Relaxed structures from a DFT study of a (001) superlattice of rutile TiO2 and ZrO2; 7 and 1 cation planes in turn, stress-free

They can include metastable forms, forms that only their symmetry keeps from distorting, and reference structures, such as a clean host or a free molecule. Many lattices were held, and may come from another functional. Learned potentials proposed many of the starting structures, and made any amorphous part.

A crystal, started in the rutile structure (Ti7ZrO16), loosely relaxed in PBEsol with the lattice free:
{"group": "C2/m", "cell": {"a": 6.585, "b": 6.513, "c": 11.926, "beta": 90.02}, "sites": [["O", "4i", 0.1859, 0.5, 0.9996], ["O", "4i", 0.1928, 0.5, 0.2534], ["O", "4i", 0.1949, 0.5, 0.4996], ["O", "4i", 0.1955, 0.5, 0.7465], ["O", "8j", 0.0015, 0.2002, 0.8645], ["O", "8j", 0.0018, 0.1952, 0.6222], ["Ti", "2c", 0, 0, 0.5], ["Ti", "4i", 0.0143, 0.5, 0.8706], ["Ti", "4i", 0.0144, 0.5, 0.6229], ["Ti", "4i", 0.0228, 0, 0.7441], ["Zr", "2a", 0, 0, 0]]}

A crystal, started in the rutile structure (Ti7ZrO16), relaxed in PBEsol with the lattice free:
{"group": "Pmna", "cell": {"a": 6.508, "b": 11.929, "c": 6.595}, "sites": [["O", "4h", 0, 0.0004, 0.8051], ["O", "4h", 0, 0.2462, 0.8067], ["O", "4h", 0, 0.2468, 0.1945], ["O", "4h", 0, 0.4988, 0.1861], ["O", "8i", 0.1953, 0.1222, 0.5001], ["O", "8i", 0.2003, 0.3644, 0.5017], ["Ti", "2b", 0, 0, 0.5], ["Ti", "4h", 0, 0.1228, 0.0156], ["Ti", "4h", 0, 0.2441, 0.5249], ["Ti", "4h", 0, 0.3707, 0.0153], ["Zr", "2c", 0, 0.5, 0.5]]}

A crystal, started in the rutile structure (Ti7ZrO16), relaxed in r2SCAN+rVV10 with the lattice free:
{"group": "Pmna", "cell": {"a": 6.502, "b": 11.975, "c": 6.575}, "sites": [["O", "4h", 0, 0.0001, 0.8049], ["O", "4h", 0, 0.2462, 0.8061], ["O", "4h", 0, 0.2467, 0.1951], ["O", "4h", 0, 0.4988, 0.1857], ["O", "8i", 0.1954, 0.1222, 0.5002], ["O", "8i", 0.2005, 0.3644, 0.5016], ["Ti", "2b", 0, 0, 0.5], ["Ti", "4h", 0, 0.1229, 0.0138], ["Ti", "4h", 0, 0.244, 0.5212], ["Ti", "4h", 0, 0.3705, 0.0132], ["Zr", "2c", 0, 0.5, 0.5]]}

A crystal, started in the rutile structure (Ti7ZrO16), relaxed in LDA with the lattice free:
{"group": "Pmna", "cell": {"a": 6.461, "b": 11.846, "c": 6.515}, "sites": [["O", "4h", 0, 0.0006, 0.8046], ["O", "4h", 0, 0.2463, 0.8061], ["O", "4h", 0, 0.2466, 0.1962], ["O", "4h", 0, 0.4996, 0.1857], ["O", "8i", 0.1959, 0.1222, 0.4997], ["O", "8i", 0.2007, 0.3642, 0.5008], ["Ti", "2b", 0, 0, 0.5], ["Ti", "4h", 0, 0.123, 0.011], ["Ti", "4h", 0, 0.2439, 0.5171], ["Ti", "4h", 0, 0.3705, 0.0113], ["Zr", "2c", 0, 0.5, 0.5]]}
